Relaxed structures: I-42m Cu2WS4(001) on P4mm BaTiO3(110)

3 cells of Cu2WS4(001) on 4 of BaTiO3(110), with [010] along [1-10]; the film is strained by +4.2% and −0.2% in the plane and −1.9% along its normal. The learned potential PET-MAD placed the film on the substrate, for up to three pairs of terminations. DFT then relaxed up to 6 Å on each side of the interface, with the rest of the substrate held and the rest of the film rigid, and the same atoms of each slab alone.

The interface (28 Ba, 24 Cu, 84 O, 48 S, 28 Ti and 12 W atoms), relaxed in r2SCAN+rVV10:
224
Lattice="0 5.6231 0 -16.1516 0 0 0 0 53.76" pbc="T T F"
O -14.178 1.396 7.378
O -10.14 1.396 7.378
O -6.103 1.396 7.378
O -2.065 1.396 7.378
Ba -12.116 5.618 8.399
Ba -8.078 5.618 8.399
Ba -4.04 5.618 8.399
Ba -0.002 5.618 8.399
Ti -14.093 2.592 8.642
Ti -10.055 2.592 8.642
Ti -6.017 2.592 8.642
Ti -1.979 2.592 8.642
O -12.187 2.929 8.561
O -8.149 2.929 8.561
O -4.111 2.929 8.561
O -0.073 2.929 8.561
O -14.195 4.353 9.884
O -10.158 4.353 9.884
O -6.12 4.353 9.884
O -2.082 4.353 9.884
O -14.167 1.456 10.048
O -10.129 1.456 10.048
O -6.091 1.456 10.048
O -2.053 1.456 10.048
Ba -16.135 2.79 11.398
Ba -12.098 2.79 11.398
Ba -8.06 2.79 11.398
Ba -4.022 2.79 11.398
Ti -14.048 5.542 11.354
Ti -10.01 5.542 11.354
Ti -5.972 5.542 11.354
Ti -1.935 5.542 11.354
O -12.204 5.612 11.352
O -8.167 5.612 11.352
O -4.129 5.612 11.352
O -0.091 5.612 11.352
O -14.177 1.406 12.78
O -10.139 1.406 12.78
O -6.101 1.406 12.78
O -2.063 1.406 12.78
O -14.177 4.217 12.78
O -10.139 4.217 12.78
O -6.101 4.217 12.78
O -2.063 4.217 12.78
Ba -16.139 0 14.186
Ba -12.101 0 14.186
Ba -8.063 0 14.186
Ba -4.025 0 14.186
Ti -14.064 2.812 14.186
O -12.198 2.812 14.186
Ti -10.026 2.812 14.186
O -8.161 2.812 14.186
Ti -5.989 2.812 14.186
O -4.123 2.812 14.186
Ti -1.951 2.812 14.186
O -0.085 2.812 14.186
O -14.177 1.406 15.592
O -10.139 1.406 15.592
O -6.101 1.406 15.592
O -2.063 1.406 15.592
O -14.177 4.217 15.592
O -10.139 4.217 15.592
O -6.101 4.217 15.592
O -2.063 4.217 15.592
Ti -14.064 0 16.997
O -12.198 0 16.997
Ti -10.026 0 16.997
O -8.161 0 16.997
Ti -5.989 0 16.997
O -4.123 0 16.997
Ti -1.951 0 16.997
O -0.085 0 16.997
Ba -16.139 2.812 16.997
Ba -12.101 2.812 16.997
Ba -8.063 2.812 16.997
Ba -4.025 2.812 16.997
O -14.177 1.406 18.403
O -10.139 1.406 18.403
O -6.101 1.406 18.403
O -2.063 1.406 18.403
O -14.177 4.217 18.403
O -10.139 4.217 18.403
O -6.101 4.217 18.403
O -2.063 4.217 18.403
Ba -16.139 0 19.809
Ba -12.101 0 19.809
Ba -8.063 0 19.809
Ba -4.025 0 19.809
Ti -14.064 2.812 19.809
O -12.198 2.812 19.809
Ti -10.026 2.812 19.809
O -8.161 2.812 19.809
Ti -5.989 2.812 19.809
O -4.123 2.812 19.809
Ti -1.951 2.812 19.809
O -0.085 2.812 19.809
O -14.184 1.457 21.189
O -10.144 1.451 21.189
O -6.109 1.451 21.191
O -2.071 1.457 21.189
O -2.062 4.251 21.249
O -10.136 4.247 21.253
O -6.097 4.248 21.251
O -14.174 4.25 21.251
O -12.203 0.047 22.641
O -8.169 0.043 22.648
O -4.129 0.047 22.64
O -0.092 0.043 22.642
Ba -16.146 2.832 22.605
Ba -12.119 2.834 22.6
Ba -8.067 2.837 22.587
Ba -4.018 2.836 22.6
Ti -14.05 5.577 22.644
Ti -10.02 5.588 22.632
Ti -5.973 5.588 22.63
Ti -1.937 5.578 22.641
O -14.177 1.516 23.933
O -10.132 1.524 23.925
O -6.088 1.522 23.93
O -2.056 1.52 23.937
O -14.189 4.406 24.121
O -10.166 4.432 24.133
O -6.103 4.426 24.128
O -2.078 4.407 24.119
Ti -10.065 2.686 25.305
Ti -6.037 2.68 25.316
Ti -14.111 2.633 25.356
Ti -2.003 2.629 25.367
O -12.192 2.963 25.405
O -8.138 3 25.354
O -4.093 2.967 25.42
O -0.072 2.955 25.442
Ba -4.061 0.046 25.592
Ba -0.014 0.024 25.571
Ba -12.111 0.051 25.632
Ba -8.087 0.071 25.587
O -14.159 1.401 26.596
O -2.073 1.385 26.594
O -10.098 1.524 26.601
O -6.15 1.511 26.603
S -2.488 3.32 28.842
S -10.715 0.211 28.939
S -5.292 0.225 28.921
S -16.044 0.327 28.943
S -13.285 3.238 28.907
S -7.874 3.222 28.851
Cu -6.609 1.719 30.136
Cu -1.241 1.81 30.133
Cu -12.01 1.72 30.168
W -11.995 4.523 30.208
Cu -9.29 4.492 30.167
W -6.594 4.522 30.152
Cu -3.904 4.548 30.198
Cu -14.682 4.571 30.192
W -1.221 4.618 30.152
S -7.878 0.223 31.413
S -2.509 0.309 31.415
S -10.708 3.179 31.441
S -5.329 3.188 31.422
S -16.132 3.273 31.434
S -13.261 0.239 31.472
S -15.967 0.412 33.878
S -10.584 0.412 33.878
S -5.2 0.412 33.878
S -13.405 3.065 33.876
S -8.021 3.065 33.876
S -2.637 3.065 33.876
W -14.686 1.74 35.136
Cu -11.994 1.735 35.138
W -9.302 1.74 35.136
Cu -6.61 1.735 35.138
W -3.918 1.74 35.136
Cu -1.226 1.735 35.138
Cu -14.686 4.554 35.139
Cu -9.302 4.554 35.139
Cu -3.918 4.554 35.139
S -13.408 0.416 36.4
S -8.024 0.416 36.4
S -2.641 0.416 36.4
S -15.964 3.063 36.398
S -10.58 3.063 36.398
S -5.196 3.063 36.398
S -16.096 0.253 38.83
S -10.713 0.253 38.83
S -5.329 0.253 38.83
S -13.276 3.223 38.832
S -7.892 3.223 38.832
S -2.508 3.223 38.832
Cu -11.994 1.743 40.093
Cu -6.61 1.743 40.093
Cu -1.226 1.743 40.093
Cu -14.686 4.546 40.091
Cu -9.302 4.546 40.091
Cu -3.918 4.546 40.091
W -11.994 4.551 40.09
W -6.61 4.551 40.09
W -1.226 4.551 40.09
S -13.272 0.251 41.352
S -7.888 0.251 41.352
S -2.505 0.251 41.352
S -16.1 3.228 41.354
S -10.716 3.228 41.354
S -5.332 3.228 41.354
S -15.96 0.417 43.837
S -10.576 0.417 43.837
S -5.192 0.417 43.837
S -13.403 3.057 43.839
S -8.02 3.057 43.839
S -2.636 3.057 43.839
W -14.684 1.738 45.112
Cu -11.991 1.734 45.099
W -9.3 1.738 45.112
Cu -6.607 1.734 45.099
W -3.916 1.738 45.112
Cu -1.224 1.734 45.099
Cu -14.685 4.555 45.095
Cu -9.301 4.555 45.095
Cu -3.917 4.555 45.095
S -13.403 0.414 46.374
S -8.02 0.414 46.374
S -2.636 0.414 46.374
S -15.963 3.061 46.374
S -10.579 3.061 46.374
S -5.195 3.061 46.374

The strained slab of I-42m Cu2WS4(001) alone (24 Cu, 48 S and 12 W atoms), relaxed in r2SCAN+rVV10:
84
Lattice="0 5.6231 0 -16.1516 0 0 0 0 30.72" pbc="T T F"
S -16.1 0.309 6.603
S -10.716 0.309 6.608
S -5.338 0.304 6.6
S -13.276 3.286 6.605
S -7.897 3.281 6.608
S -2.507 3.286 6.598
Cu -11.997 1.801 7.887
Cu -6.613 1.797 7.884
Cu -1.23 1.802 7.881
Cu -14.689 4.605 7.88
W -11.997 4.61 7.869
Cu -9.306 4.604 7.885
W -6.613 4.605 7.866
Cu -3.922 4.603 7.873
W -1.23 4.61 7.863
S -13.279 0.305 9.141
S -7.89 0.301 9.143
S -2.513 0.305 9.134
S -16.108 3.289 9.14
S -10.723 3.289 9.146
S -5.333 3.284 9.138
S -15.969 0.471 11.626
S -10.585 0.471 11.626
S -5.201 0.471 11.626
S -13.406 3.124 11.624
S -8.022 3.124 11.624
S -2.638 3.124 11.624
W -14.687 1.798 12.883
Cu -11.995 1.793 12.885
W -9.303 1.798 12.883
Cu -6.611 1.793 12.885
W -3.92 1.798 12.883
Cu -1.228 1.793 12.885
Cu -14.687 4.613 12.887
Cu -9.303 4.613 12.887
Cu -3.919 4.613 12.887
S -13.41 0.475 14.148
S -8.026 0.475 14.148
S -2.642 0.475 14.148
S -15.966 3.122 14.145
S -10.582 3.122 14.145
S -5.198 3.122 14.145
S -16.098 0.312 16.578
S -10.714 0.312 16.578
S -5.33 0.312 16.578
S -13.277 3.282 16.58
S -7.893 3.282 16.58
S -2.509 3.282 16.58
Cu -11.995 1.802 17.841
Cu -6.611 1.802 17.841
Cu -1.227 1.802 17.841
Cu -14.687 4.605 17.839
W -11.995 4.61 17.837
Cu -9.303 4.605 17.839
W -6.611 4.61 17.837
Cu -3.919 4.605 17.839
W -1.228 4.61 17.837
S -13.274 0.31 19.099
S -7.89 0.31 19.099
S -2.506 0.31 19.099
S -16.102 3.287 19.102
S -10.718 3.287 19.102
S -5.334 3.287 19.102
S -15.961 0.476 21.584
S -10.577 0.476 21.584
S -5.194 0.476 21.584
S -13.405 3.116 21.586
S -8.021 3.116 21.586
S -2.637 3.116 21.586
Cu -11.993 1.793 22.846
Cu -6.609 1.793 22.846
Cu -1.225 1.793 22.846
Cu -14.687 4.614 22.842
Cu -9.303 4.614 22.842
Cu -3.919 4.614 22.842
W -14.685 1.797 22.859
W -9.301 1.797 22.859
W -3.917 1.797 22.859
S -13.405 0.473 24.122
S -8.021 0.473 24.122
S -2.637 0.473 24.122
S -15.964 3.12 24.122
S -10.58 3.12 24.122
S -5.197 3.12 24.122
